Relaxed point defects in Cd2Zn2TeSe3 (C2)

Each is one defect in a periodic cell, named by the atoms that it adds and removes. Nearby atoms may have rearranged, and its site needn't be the most stable one. Unless it was free, the lattice is the bulk crystal's, which may come from another functional.

As in place of one Se atom (AsCd12Se17Te6Zn12, charge +3), relaxed in r2SCAN+rVV10:
48
Lattice="3.9178 -9.0015 5.3744 3.9178 9.0015 5.3744 -5.3582 0 10.7582" pbc="T T T"
Cd -0.286 0.001 4.826
As 2.239 0.908 5.119
Te 3.75 -1.307 5.349
Cd 1.654 -3.119 6.11
Cd 1.903 3.698 6.793
Se -0.313 -1.619 6.931
Zn 4.383 -5.425 6.973
Zn 4.7 0.12 7.478
Zn 4.51 6.172 7.482
Se 2.359 1.218 7.58
Se 2.51 -4.592 8.115
Se 2.629 7.522 8.192
Zn 0.381 0.005 8.57
Zn 0.526 -5.972 8.662
Zn 0.535 6.366 8.7
Se -1.355 1.597 9.171
Se 5.262 4.564 9.185
Se 5.219 -1.368 9.291
Cd 3.231 -2.928 10.016
Cd -3.264 -0.016 9.955
Cd 3.339 3.211 10.271
Te 1.447 -7.289 10.699
Te 1.181 -1.197 10.713
Te 1.09 4.708 10.665
Cd -0.824 -3.059 11.3
Cd -0.944 2.952 11.367
Cd 5.832 -0.029 11.509
Se -2.837 -1.477 12.142
Se 3.833 1.558 12.183
Se 3.567 -4.161 12.339
Zn 1.815 -5.85 12.82
Zn 1.906 0.214 12.771
Zn 1.747 5.938 12.886
Se -0.187 -4.571 13.381
Se -0.064 1.511 13.394
Se -0.141 7.377 13.425
Zn -1.488 -0.315 13.65
Zn -2.125 -5.913 14.032
Zn -2.189 6.248 14.011
Se 2.523 4.421 14.62
Se 2.561 -1.214 14.653
Cd 0.862 -3.077 15.226
Cd 0.526 2.945 15.535
Te -1.412 -7.313 16.116
Te -1.466 4.8 16.086
Cd 3.275 0.071 16.864
Se 1.094 -4.294 17.558
Se 1.167 1.538 17.627

As in place of one Se atom (AsCd12Se17Te6Zn12, charge +2, atomic moments summing to 0.6 μB), relaxed in r2SCAN+rVV10:
48
Lattice="3.9178 -9.0015 5.3744 3.9178 9.0015 5.3744 -5.3582 0 10.7582" pbc="T T T"
Se 1.445 1.487 4.032
Cd -0.658 -0.035 4.657
Te 3.946 -1.357 5.419
Te 3.628 -6.838 5.711
Cd 1.798 -3.062 6.026
Cd 1.959 2.99 6.16
Se -0.113 -1.433 6.848
Zn 4.511 6.188 7.397
Zn 4.591 0.128 7.458
As 2.644 -5.066 7.565
Zn 4.959 -5.719 7.915
Se 2.53 7.441 8.02
Se 2.592 1.366 8.101
Zn 0.482 -5.97 8.499
Zn 0.554 0.122 8.612
Zn 0.564 6.122 8.625
Se -1.293 -4.435 9.196
Se 5.37 -1.388 9.233
Se -1.319 1.636 9.247
Se 5.164 4.649 9.16
Cd 3.257 3.023 10.027
Cd -3.135 -0.017 10.094
Cd 3.474 -2.918 10.163
Te 1.252 -7.223 10.663
Te 1.208 -1.391 10.661
Te 1.234 4.773 10.75
Cd -0.877 -3.074 11.448
Cd 5.706 0.035 11.456
Cd -0.704 2.946 11.49
Se 3.814 -4.47 12.23
Se 3.63 1.5 12.169
Se -2.823 -1.395 12.265
Se -2.628 4.616 12.282
Zn 1.856 -5.855 12.808
Zn 1.819 -0.012 12.824
Zn 1.893 6.162 12.852
Se -0.149 -4.626 13.453
Se -0.087 1.349 13.478
Se -0.057 7.54 13.462
Zn -2.224 -5.787 14.04
Zn -1.994 6.183 14.042
Zn -2.061 0.07 14.082
Se 2.581 -1.462 14.629
Cd 0.628 -3.081 15.436
Cd 0.671 2.961 15.439
Te -1.389 4.72 16.091
Cd 3.102 0.008 16.769
Se 1.149 1.574 17.671

As in place of one Se atom (AsCd12Se17Te6Zn12, charge +1), relaxed in r2SCAN+rVV10:
48
Lattice="3.9178 -9.0015 5.3744 3.9178 9.0015 5.3744 -5.3582 0 10.7582" pbc="T T T"
Se 1.408 -4.38 3.892
As 1.859 0.863 4.397
Cd -0.517 -0.172 4.751
Te 3.859 4.718 5.342
Te 3.609 -0.997 5.417
Cd 1.723 -2.992 6.148
Cd 1.951 2.856 6.138
Se -0.057 4.508 6.869
Zn 4.422 -5.424 6.988
Se -0.226 -1.477 7.043
Zn 4.53 6.099 7.468
Zn 4.562 0.22 7.592
Se 2.552 -4.555 8.125
Se 2.556 7.384 8.084
Se 2.596 1.449 8.273
Zn 0.545 6.106 8.622
Zn 0.582 -5.956 8.679
Zn 0.59 0.125 8.714
Se 5.27 -1.39 9.277
Se -1.308 1.595 9.254
Cd -3.246 -0.023 9.977
Cd 3.353 -2.996 10.127
Cd 3.325 3.114 10.146
Te 1.377 -7.311 10.746
Te 1.24 -1.316 10.782
Te 1.222 4.796 10.771
Cd -0.777 -3.132 11.362
Cd -0.852 3.085 11.374
Cd 5.802 -0.024 11.496
Se -2.798 -1.572 12.077
Se 3.861 1.587 12.231
Zn 1.97 0.166 12.784
Zn 1.924 -5.86 12.85
Zn 1.823 6.07 12.964
Se -0.02 1.477 13.313
Se -0.11 -4.606 13.444
Se -0.154 7.413 13.428
Zn -1.983 0.16 13.476
Zn -2.12 -5.9 14.008
Zn -2.153 6.184 14.042
Se 2.598 -1.355 14.603
Se 2.568 4.436 14.621
Cd 0.526 -2.809 15.246
Cd 0.525 2.948 15.451
Te -1.405 -7.313 16.124
Cd 3.173 0.03 16.809
Se 1.084 -4.217 17.489
Se 1.127 1.552 17.614

As in place of one Se atom (AsCd24Se35Te12Zn24, charge -1), relaxed in r2SCAN+rVV10:
96
Lattice="1.2387 9.0015 10.7535 -1.2387 9.0015 -10.7535 -13.1939 6.001 0.0094" pbc="T T T"
Se -5.272 10.57 -9.255
Se -11.856 13.568 -9.244
Zn -4.569 12.123 -7.475
Zn -11.227 15.204 -7.461
Se -6.468 13.569 -6.866
As -13.063 16.579 -6.886
Cd -1.764 9.053 -6.126
Cd -8.461 11.995 -6.061
Te -3.923 10.714 -5.381
Te -10.5 13.742 -5.382
Cd -12.603 17.913 -4.759
Cd -5.975 8.993 -4.674
Cd -12.58 12.042 -4.663
Cd -5.977 14.995 -4.676
Se -1.395 7.585 -3.889
Se -7.967 10.566 -3.867
Se -1.345 13.571 -3.868
Se -7.963 16.58 -3.885
Zn -3.255 6.133 -3.262
Zn -3.25 12.131 -3.299
Zn -9.868 15.136 -3.27
Zn -9.864 9.136 -3.246
Se -5.266 7.408 -2.679
Se -11.868 10.423 -2.69
Se -5.26 13.407 -2.689
Se -11.85 16.424 -2.667
Zn -0.67 3.126 -2.118
Zn -7.273 6.137 -2.084
Zn -0.657 9.127 -2.129
Zn -7.268 12.131 -2.107
Zn -0.673 15.122 -2.11
Zn -7.264 18.127 -2.114
Se -2.562 4.574 -1.497
Se -9.167 7.58 -1.473
Se -2.554 10.582 -1.506
Se -9.149 13.588 -1.493
Se -2.556 16.581 -1.481
Se -9.148 19.573 -1.487
Cd -4.535 2.982 -0.695
Cd -11.16 5.992 -0.66
Cd -4.542 9.007 -0.704
Cd -11.131 11.997 -0.695
Cd -4.543 14.995 -0.705
Cd -11.141 17.993 -0.689
Te -0.006 1.764 -0.014
Te -6.588 4.726 0.008
Te -6.61 10.733 0.008
Te -13.188 13.747 0.007
Te -6.598 16.738 0.005
Te -13.19 19.743 0.02
Cd -2.052 6.002 0.694
Cd -8.672 8.991 0.742
Cd -2.049 11.992 0.692
Cd -8.655 14.992 0.71
Cd -2.02 17.995 0.72
Cd -8.656 20.993 0.708
Se -4.035 7.592 1.494
Se -10.659 10.586 1.488
Se -4.048 13.566 1.487
Se -10.636 16.582 1.519
Zn -5.91 6.124 2.118
Zn -5.936 12.129 2.115
Zn -12.525 15.129 2.127
Zn -5.925 18.136 2.115
Zn -12.529 21.163 2.124
Zn -12.531 9.082 2.189
Se -1.357 4.417 2.666
Se -7.904 7.391 2.69
Se -1.341 10.413 2.691
Se -7.94 13.408 2.698
Se -1.364 16.395 2.701
Se -7.933 19.409 2.699
Zn -3.346 9.133 3.283
Zn -9.945 12.106 3.273
Zn -3.354 15.12 3.256
Zn -9.946 18.144 3.288
Se -5.241 10.578 3.891
Se -11.837 13.566 3.895
Se -5.245 16.568 3.883
Se -11.833 19.595 3.898
Cd -0.62 5.948 4.68
Cd -7.258 9.001 4.669
Cd -0.623 12.007 4.671
Cd -7.232 14.988 4.688
Te -2.667 7.723 5.378
Te -9.294 10.748 5.407
Te -2.686 13.735 5.378
Te -9.285 16.736 5.393
Cd -4.739 11.996 6.085
Cd -11.336 14.981 6.09
Se -0.132 10.574 6.856
Se -6.721 13.584 6.892
Zn -2.011 9.115 7.49
Zn -8.618 12.129 7.498
Se -4.016 10.404 8.066
Se -10.621 13.411 8.087

As in place of one Se atom (AsCd24Se35Te12Zn24, atomic moments summing to 0.6 μB), relaxed in r2SCAN+rVV10:
96
Lattice="1.2387 9.0015 10.7535 -1.2387 9.0015 -10.7535 -13.1939 6.001 0.0094" pbc="T T T"
Se -5.274 10.578 -9.258
Se -11.877 13.515 -9.297
Zn -4.568 12.139 -7.497
Zn -11.264 15.105 -7.542
Se -6.472 13.57 -6.871
As -13.051 16.593 -6.919
Cd -8.469 11.998 -6.076
Cd -1.763 9.011 -6.007
Te -3.884 10.74 -5.39
Te -10.522 13.746 -5.399
Cd -5.948 8.998 -4.68
Cd -12.557 11.998 -4.67
Cd -5.973 14.994 -4.678
Cd -12.703 17.956 -4.682
Se -7.948 10.573 -3.885
Se -1.391 13.618 -3.863
Se -7.959 16.581 -3.895
Se -1.367 7.547 -3.845
Zn -3.267 6.12 -3.253
Zn -9.841 9.131 -3.255
Zn -3.258 12.143 -3.269
Zn -9.862 15.144 -3.289
Se -5.273 7.403 -2.683
Se -11.852 10.405 -2.681
Se -5.265 13.413 -2.688
Se -11.867 16.416 -2.691
Zn -0.665 3.134 -2.098
Zn -7.282 6.122 -2.102
Zn -0.663 9.133 -2.104
Zn -7.269 12.132 -2.115
Zn -0.669 15.156 -2.106
Zn -7.26 18.127 -2.12
Se -2.559 4.572 -1.484
Se -9.155 7.581 -1.479
Se -2.565 10.577 -1.505
Se -9.149 13.599 -1.514
Se -2.56 16.589 -1.473
Se -9.156 19.562 -1.506
Cd -4.541 2.986 -0.699
Cd -11.149 5.999 -0.69
Cd -4.55 9 -0.702
Cd -11.142 12.029 -0.727
Cd -4.548 14.994 -0.703
Cd -11.144 17.993 -0.697
Te -6.593 4.735 0.002
Te -0.005 7.749 0.006
Te -13.177 7.765 0.044
Te -6.6 10.748 0.003
Te -0.013 13.734 -0.01
Te -6.6 16.74 0
Cd -2.074 6.017 0.698
Cd -8.65 8.997 0.725
Cd -2.063 11.981 0.697
Cd -8.653 14.989 0.701
Cd -2.035 18.004 0.714
Cd -8.631 20.974 0.686
Se -4.062 7.588 1.501
Se -10.616 10.633 1.459
Se -4.037 13.582 1.497
Se -10.642 16.574 1.497
Zn -5.945 6.127 2.119
Zn -5.93 12.138 2.118
Zn -12.531 15.134 2.127
Zn -5.925 18.138 2.109
Zn -12.549 21.118 2.114
Zn -12.468 9.191 2.156
Se -1.342 4.427 2.663
Se -7.962 7.378 2.686
Se -1.35 10.407 2.695
Se -7.938 13.412 2.701
Se -1.317 16.442 2.723
Se -7.935 19.407 2.691
Zn -3.36 9.133 3.279
Zn -9.947 12.132 3.278
Zn -3.329 15.14 3.267
Zn -9.944 18.13 3.264
Se -5.256 10.574 3.89
Se -11.837 13.578 3.896
Se -5.228 16.58 3.881
Se -11.837 19.575 3.89
Cd -0.632 5.984 4.661
Cd -7.247 8.98 4.655
Cd -0.626 11.99 4.682
Cd -7.221 15.003 4.681
Te -2.678 7.739 5.38
Te -9.338 10.689 5.376
Te -2.681 13.738 5.379
Te -9.276 16.743 5.382
Cd -4.736 11.992 6.079
Cd -11.334 15.003 6.081
Se -0.128 10.574 6.888
Se -6.739 13.56 6.869
Zn -2.021 9.12 7.497
Zn -8.634 12.111 7.49
Se -4.02 10.409 8.065
Se -10.618 13.417 8.068

Na in place of one Zn atom (Cd12NaSe18Te6Zn11, charge +1), loosely relaxed in r2SCAN+rVV10:
48
Lattice="3.9178 -9.0015 5.3744 3.9178 9.0015 5.3744 -5.3582 0 10.7582" pbc="T T T"
Se 1.204 1.237 3.222
Na 1.179 3.967 3.638
Cd -0.725 -0.146 4.568
Te 3.833 -1.184 5.32
Cd 1.872 -2.987 6.095
Te 4.244 -7.287 6.17
Cd 1.979 3.36 6.747
Se -0.149 -1.409 6.817
Zn 4.562 6.035 7.439
Zn 4.582 0.125 7.461
Se 2.543 -4.566 8.018
Se 2.52 7.242 7.988
Se 2.553 1.325 8.153
Zn 0.565 -5.793 8.584
Zn 0.442 0.11 8.629
Zn 0.452 6.098 8.609
Se 5.31 -1.395 9.242
Se -1.366 1.583 9.279
Se 5.242 4.526 9.282
Cd 3.098 -2.819 9.875
Cd -3.312 -0.029 10.182
Cd 3.28 2.918 10.155
Te 1.284 -7.253 10.66
Te 1.246 4.739 10.708
Te 1.108 -1.221 10.774
Cd -0.703 -3.24 11.36
Cd 5.941 -0.029 11.437
Cd -0.853 3.073 11.437
Se 3.645 -4.357 12.131
Se -2.728 -1.727 12.145
Se 3.898 1.51 12.255
Zn 1.901 -5.974 12.827
Zn 1.936 0.179 12.826
Zn 1.888 6.148 12.827
Se -0.142 1.37 13.34
Se -0.067 -4.661 13.512
Se -0.039 7.522 13.465
Zn -2.229 -5.618 13.637
Zn -2.061 -0.076 13.783
Zn -2.046 6.25 13.816
Se 2.502 4.493 14.547
Se 2.575 -1.381 14.6
Cd 0.571 -2.902 15.422
Cd 0.538 2.875 15.365
Te -1.492 4.694 16.004
Cd 3.193 -0.001 16.775
Se 1.143 -4.308 17.527
Se 1.138 1.536 17.606

Na in place of one Zn atom (Cd24NaSe36Te12Zn23, charge -1), relaxed in r2SCAN+rVV10:
96
Lattice="1.2387 9.0015 10.7535 -1.2387 9.0015 -10.7535 -13.1939 6.001 0.0094" pbc="T T T"
Se -5.283 10.563 -9.227
Se -11.883 13.57 -9.25
Zn -4.694 12.172 -7.45
Zn -11.175 15.043 -7.406
Se -6.597 13.569 -6.831
Se -13.029 16.378 -6.673
Cd -1.889 8.923 -6.034
Cd -8.492 11.894 -6.033
Te -3.921 10.735 -5.386
Te -10.492 13.653 -5.314
Cd -12.604 11.968 -4.66
Cd -5.99 14.999 -4.682
Cd -5.941 8.991 -4.643
Cd -12.554 17.931 -4.627
Se -1.347 13.577 -3.908
Se -7.961 16.606 -3.895
Se -1.392 7.525 -3.833
Se -7.946 10.537 -3.83
Zn -3.233 12.134 -3.292
Zn -9.826 15.138 -3.275
Zn -3.274 6.073 -3.242
Zn -9.859 9.118 -3.221
Se -5.267 7.376 -2.674
Se -11.87 10.392 -2.681
Se -5.243 13.411 -2.707
Se -11.82 16.387 -2.622
Zn -0.666 3.056 -2.108
Zn -7.281 6.113 -2.073
Zn -0.643 9.103 -2.102
Zn -7.243 12.137 -2.098
Zn -0.672 15.128 -2.133
Zn -7.268 18.14 -2.105
Se -2.556 4.538 -1.492
Se -9.159 7.559 -1.461
Se -2.522 10.581 -1.522
Se -9.104 13.616 -1.508
Se -2.56 16.576 -1.502
Se -9.16 19.58 -1.486
Cd -11.099 12.034 -0.764
Cd -4.53 2.975 -0.66
Cd -11.204 6.015 -0.684
Cd -4.505 9 -0.74
Cd -4.544 14.995 -0.718
Cd -11.128 17.992 -0.654
Te -0.007 1.763 0.007
Te -6.595 4.719 0.028
Te -0.011 7.7 0.002
Te -6.522 10.753 -0.013
Te 0 13.738 -0.011
Te -6.598 16.734 -0.004
Cd -2.13 6.009 0.691
Cd -8.576 9.008 0.699
Cd -2.047 11.988 0.683
Cd -8.647 14.982 0.72
Cd -2.019 18.023 0.678
Cd -8.664 20.992 0.717
Se -10.384 10.766 1.385
Se -4.103 7.61 1.489
Se -4.024 13.582 1.478
Se -10.642 16.553 1.526
Zn -5.966 6.136 2.132
Zn -5.917 12.148 2.107
Zn -12.535 15.094 2.118
Zn -5.926 18.124 2.103
Zn -12.535 21.139 2.111
Na -12.406 9.32 2.347
Se -1.571 4.503 2.712
Se -7.976 7.391 2.707
Se -1.35 10.39 2.663
Se -7.855 13.488 2.739
Se -1.352 16.407 2.674
Se -7.952 19.376 2.688
Zn -9.863 12.196 3.236
Zn -3.367 9.135 3.259
Zn -3.344 15.129 3.254
Zn -9.955 18.112 3.29
Se -5.248 10.59 3.884
Se -11.837 13.549 3.886
Se -5.21 16.601 3.895
Se -11.846 19.57 3.879
Cd -0.64 11.979 4.642
Cd -0.695 5.999 4.656
Cd -7.249 9.009 4.658
Cd -7.186 15.053 4.74
Te -2.713 7.767 5.386
Te -9.309 10.742 5.364
Te -2.686 13.725 5.365
Te -9.289 16.739 5.411
Cd -4.74 11.99 6.086
Cd -11.344 14.973 6.075
Se -0.139 10.564 6.832
Se -6.725 13.569 6.898
Zn -2.027 9.136 7.493
Zn -8.632 12.12 7.48
Se -4.026 10.42 8.085
Se -10.619 13.407 8.076

Ag in place of one Cd atom (AgCd23Se36Te12Zn24, charge -1), relaxed in r2SCAN+rVV10:
96
Lattice="1.2387 9.0015 10.7535 -1.2387 9.0015 -10.7535 -13.1939 6.001 0.0094" pbc="T T T"
Se -11.88 13.581 -9.25
Se -5.266 10.579 -9.248
Zn -11.207 15.171 -7.485
Zn -4.565 12.107 -7.437
Se -6.469 13.577 -6.87
Se -13.081 16.574 -6.884
Ag -1.818 8.97 -6.068
Cd -8.464 12.006 -6.065
Te -3.839 10.706 -5.395
Te -10.533 13.743 -5.385
Cd -5.909 9.037 -4.687
Cd -12.615 12.033 -4.652
Cd -5.973 14.992 -4.675
Cd -12.593 17.957 -4.715
Se -1.38 7.582 -3.873
Se -7.953 10.571 -3.88
Se -1.354 13.573 -3.884
Se -7.962 16.58 -3.886
Zn -3.222 6.144 -3.251
Zn -9.845 9.139 -3.253
Zn -3.272 12.121 -3.313
Zn -9.864 15.132 -3.283
Se -5.257 7.411 -2.693
Se -11.853 10.414 -2.686
Se -5.264 13.418 -2.681
Se -11.863 16.409 -2.692
Zn -0.661 3.132 -2.095
Zn -7.253 6.141 -2.104
Zn -0.679 9.109 -2.131
Zn -7.266 12.128 -2.114
Zn -0.665 15.126 -2.118
Zn -7.259 18.132 -2.117
Se -2.559 4.568 -1.478
Se -9.152 7.578 -1.485
Se -2.557 10.588 -1.504
Se -9.152 13.589 -1.498
Se -2.549 16.581 -1.493
Se -9.147 19.578 -1.485
Cd -4.533 2.982 -0.682
Cd -11.145 5.997 -0.686
Cd -4.53 8.994 -0.713
Cd -11.145 12.005 -0.703
Cd -4.538 14.998 -0.7
Cd -11.149 17.992 -0.713
Te -0.004 1.736 0.005
Te -6.592 4.738 0.004
Te 0.002 7.749 0.009
Te -6.593 10.734 0.001
Te -6.591 16.749 0.004
Te -13.187 19.746 0.008
Cd -2.04 5.992 0.711
Cd -8.651 8.998 0.713
Cd -2.051 11.996 0.684
Cd -8.648 15.002 0.701
Cd -2.035 17.97 0.74
Cd -8.66 21.006 0.715
Se -4.037 7.582 1.493
Se -10.631 10.597 1.491
Se -4.045 13.57 1.491
Se -10.635 16.586 1.501
Zn -5.924 6.123 2.119
Zn -12.5 9.115 2.132
Zn -5.93 12.132 2.112
Zn -12.523 15.135 2.124
Zn -5.915 18.146 2.123
Zn -12.566 21.169 2.132
Se -1.33 4.402 2.683
Se -7.924 7.407 2.688
Se -1.337 10.419 2.69
Se -7.933 13.418 2.694
Se -1.344 16.424 2.712
Se -7.934 19.414 2.696
Zn -3.318 15.147 3.239
Zn -3.34 9.135 3.27
Zn -9.935 12.133 3.281
Zn -9.951 18.146 3.278
Se -5.234 10.581 3.888
Se -11.829 13.581 3.899
Se -5.223 16.585 3.887
Se -11.829 19.597 3.892
Cd -0.618 5.974 4.674
Cd -7.228 8.999 4.671
Cd -0.624 12.018 4.675
Cd -7.203 15.01 4.679
Te -2.672 7.732 5.374
Te -9.283 10.732 5.388
Te -2.673 13.762 5.379
Te -9.274 16.744 5.386
Cd -4.719 12.011 6.083
Cd -11.332 15.004 6.093
Se -0.129 10.586 6.871
Se -6.724 13.582 6.88
Zn -2.012 9.119 7.49
Zn -8.611 12.121 7.492
Se -4.014 10.41 8.066
Se -10.611 13.412 8.074

Sb in place of one Te atom (Cd12SbSe18Te5Zn12, charge +1, atomic moments summing to 1.2 μB), relaxed in r2SCAN+rVV10:
48
Lattice="3.9178 -9.0015 5.3744 3.9178 9.0015 5.3744 -5.3582 0 10.7582" pbc="T T T"
Se 1.349 -4.435 3.872
Se 1.395 1.566 3.943
Cd -0.621 0.001 4.684
Te 3.917 4.733 5.374
Cd 1.856 -3.007 6.061
Cd 1.876 3.002 6.121
Se -0.126 -1.424 6.873
Zn 4.666 -5.934 7.523
Zn 4.559 0.13 7.466
Zn 4.587 6.133 7.47
Se 2.605 -4.635 8.007
Se 2.591 7.437 8.045
Se 2.566 1.4 8.093
Zn 0.57 6.148 8.622
Zn 0.586 -5.859 8.656
Zn 0.568 0.105 8.654
Se 5.275 -1.414 9.24
Se -1.316 -4.418 9.259
Se -1.321 1.599 9.263
Cd 3.302 -3.053 10.017
Cd -3.248 -0.024 10.05
Cd 3.269 3.01 10.053
Te 1.242 4.78 10.747
Te 1.239 -7.268 10.752
Te 1.236 -1.314 10.751
Cd 5.73 -0.019 11.433
Cd -0.831 -3.05 11.486
Cd -0.791 3.019 11.451
Se 3.792 -4.416 12.244
Se 3.8 1.596 12.241
Se -2.805 -1.407 12.257
Zn 1.892 -5.858 12.848
Zn 1.908 0.107 12.847
Zn 1.908 6.143 12.876
Se -0.09 1.401 13.405
Se -0.112 7.433 13.45
Se -0.13 -4.638 13.497
Zn -2.187 -5.941 13.956
Zn -2.087 0.138 14.031
Zn -2.109 6.135 14.035
Se 2.601 -1.424 14.625
Cd 0.624 -3.007 15.444
Cd 0.597 3.003 15.377
Sb -1.436 -7.194 16.131
Te -1.442 -1.275 16.125
Cd 3.102 -0.002 16.814
Se 1.136 -4.423 17.633
Se 1.081 1.556 17.55

Sb in place of one Te atom (Cd12SbSe18Te5Zn12, charge +3), relaxed in r2SCAN+rVV10:
48
Lattice="3.9178 -9.0015 5.3744 3.9178 9.0015 5.3744 -5.3582 0 10.7582" pbc="T T T"
Se 1.335 1.6 3.858
Se 1.743 -4.993 4.36
Cd -0.659 0.002 4.656
Te 3.869 -1.307 5.363
Sb 3.234 -6.47 5.957
Cd 1.856 2.969 6.107
Cd 1.848 -2.921 6.262
Se -0.162 -1.378 6.857
Zn 4.404 6.541 6.987
Zn 4.531 0.066 7.477
Zn 5.096 -5.635 7.639
Se 2.504 -4.865 8.007
Se 2.582 1.375 8.044
Se 2.513 7.47 8.028
Zn 0.561 0.162 8.618
Zn 0.547 6.075 8.58
Zn 0.344 -5.978 8.683
Se 5.365 -1.337 9.304
Se -1.263 1.698 9.264
Cd -2.856 -0.174 9.97
Cd 3.442 -2.943 10.101
Cd 3.225 2.834 10.099
Te 1.217 -1.364 10.646
Te 1.191 -7.313 10.732
Te 1.381 4.79 10.674
Cd -0.804 -3.084 11.437
Cd 5.618 0.132 11.522
Cd -0.612 3.055 11.455
Se 3.791 -4.468 12.19
Se -2.763 -1.396 12.266
Se 3.527 1.498 12.332
Se -2.509 4.779 12.257
Zn 1.902 -5.909 12.765
Zn 1.89 6.145 12.825
Zn 1.751 -0.062 12.858
Zn -2.084 -5.809 13.428
Se -0.059 -4.633 13.449
Se -0.169 1.338 13.379
Se -0.056 7.487 13.462
Zn -2.147 0.171 14.073
Zn -1.998 6.228 14.158
Se 2.566 -1.541 14.592
Se 2.526 4.599 14.61
Cd 0.636 2.902 15.305
Cd 0.562 -3.014 15.443
Te -1.397 4.636 16.147
Cd 3.128 -0.119 16.727
Se 1.09 1.421 17.483

Sb in place of one Te atom (Cd12SbSe18Te5Zn12, charge +2, atomic moments summing to 0.6 μB), relaxed in r2SCAN+rVV10:
48
Lattice="3.9178 -9.0015 5.3744 3.9178 9.0015 5.3744 -5.3582 0 10.7582" pbc="T T T"
Se 1.412 1.592 3.82
Cd -0.582 0.03 4.646
Te 3.917 -1.206 5.406
Te 3.912 4.72 5.397
Cd 1.899 -3.016 6.049
Cd 1.811 3.026 6.049
Se -0.177 -1.493 6.799
Zn 4.646 0.155 7.512
Zn 4.66 -5.714 7.608
Zn 4.548 6.021 7.587
Se 2.615 1.447 8.016
Se 2.602 -4.564 8.084
Se 2.606 7.398 8.08
Zn 1.045 -0.271 8.414
Zn 0.574 6.129 8.627
Zn 0.635 -5.91 8.662
Se 5.286 -1.395 9.313
Se 5.212 4.488 9.341
Se -2.391 1.736 9.642
Cd 3.305 -3.036 10.166
Cd -3.754 -0.592 10.241
Cd 3.246 2.876 10.152
Te 1.179 4.634 10.691
Te 1.297 -7.259 10.81
Te 1.241 -1.213 10.756
Cd -0.896 -2.918 11.223
Cd 6.185 -0.028 11.379
Cd -0.91 3.019 11.54
Se 4.097 1.5 12.219
Se 3.721 -4.511 12.344
Se -2.821 -1.533 12.418
Zn 2.098 0.179 12.83
Zn 1.869 5.999 12.809
Zn 1.672 -5.789 12.929
Se -0.197 -4.331 13.316
Se -0.14 7.311 13.329
Se 0.005 1.39 13.392
Zn -2.127 -5.66 13.87
Zn -2.012 0.168 14.022
Zn -2.143 6.139 14.065
Se 2.647 -1.395 14.614
Se 2.597 4.491 14.564
Cd 0.613 -2.898 15.383
Cd 0.583 2.967 15.422
Sb -0.992 -6.969 15.927
Cd 3.138 0.027 16.794
Se 1.098 -4.291 17.613
Se 1.171 1.595 17.659

Sb in place of one Te atom (Cd24SbSe36Te11Zn24, charge -1), relaxed in r2SCAN+rVV10:
96
Lattice="1.2387 9.0015 10.7535 -1.2387 9.0015 -10.7535 -13.1939 6.001 0.0094" pbc="T T T"
Se -11.866 13.575 -9.258
Se -5.298 10.557 -9.235
Zn -4.59 12.134 -7.5
Zn -11.198 15.141 -7.497
Se -6.485 13.58 -6.866
Se -13.066 16.591 -6.848
Cd -1.852 8.998 -6.109
Cd -8.471 11.999 -6.077
Te -3.911 10.738 -5.385
Te -10.513 13.757 -5.379
Cd -5.969 9.003 -4.679
Cd -12.556 12.002 -4.674
Cd -5.969 14.995 -4.676
Cd -12.568 17.988 -4.664
Se -1.361 7.582 -3.899
Se -7.96 10.58 -3.886
Se -1.359 13.576 -3.884
Se -7.957 16.583 -3.881
Zn -3.252 6.141 -3.263
Zn -9.852 9.135 -3.25
Zn -3.251 12.134 -3.273
Zn -9.847 15.133 -3.26
Se -5.256 7.42 -2.693
Se -11.855 10.42 -2.704
Se -5.263 13.407 -2.687
Se -11.851 16.411 -2.666
Zn -7.254 6.132 -2.1
Zn -0.664 9.119 -2.116
Zn -7.268 12.126 -2.112
Zn -0.664 15.147 -2.126
Zn -7.248 18.135 -2.111
Zn -0.653 3.096 -2.048
Se -2.561 4.598 -1.512
Se -9.14 7.567 -1.508
Se -2.557 10.574 -1.499
Se -9.163 13.568 -1.49
Se -2.558 16.566 -1.487
Se -9.142 19.573 -1.482
Cd -4.495 2.984 -0.671
Cd -11.232 6.067 -0.675
Cd -4.549 8.991 -0.692
Cd -11.149 11.957 -0.688
Cd -4.536 15.001 -0.706
Cd -11.141 18.006 -0.685
Sb -0.002 1.775 0.002
Te -6.576 4.725 0.001
Te -0.003 7.724 0.001
Te -6.611 10.731 0.007
Te -6.602 16.733 0.005
Te -13.19 19.754 0.008
Cd -2.052 5.962 0.703
Cd -8.697 8.993 0.682
Cd -2.045 12.001 0.694
Cd -8.654 14.985 0.704
Cd -1.961 18.067 0.684
Cd -8.649 21.007 0.715
Se -4.043 7.567 1.497
Se -10.637 10.597 1.53
Se -4.044 13.573 1.492
Se -10.641 16.573 1.505
Zn -5.946 6.126 2.114
Zn -12.554 9.093 2.067
Zn -5.931 12.13 2.115
Zn -12.53 15.124 2.121
Zn -5.946 18.128 2.125
Zn -12.522 21.16 2.127
Se -1.348 4.42 2.713
Se -7.947 7.416 2.675
Se -1.348 10.405 2.68
Se -7.928 13.419 2.705
Se -1.351 16.403 2.686
Se -7.951 19.405 2.699
Zn -3.35 9.12 3.271
Zn -9.938 12.139 3.282
Zn -3.337 15.127 3.263
Zn -9.956 18.131 3.279
Se -5.235 10.577 3.891
Se -11.829 13.588 3.906
Se -5.235 16.57 3.888
Se -11.842 19.58 3.89
Cd -0.628 5.997 4.676
Cd -7.231 8.987 4.664
Cd -0.627 11.986 4.675
Cd -7.224 14.999 4.701
Te -2.678 7.742 5.384
Te -9.271 10.733 5.386
Te -2.682 13.738 5.379
Te -9.286 16.736 5.39
Cd -4.721 11.986 6.098
Cd -11.341 15 6.12
Se -0.132 10.587 6.861
Se -6.715 13.566 6.887
Zn -1.99 9.117 7.499
Zn -8.617 12.12 7.502
Se -4 10.407 8.083
Se -10.601 13.4 8.076
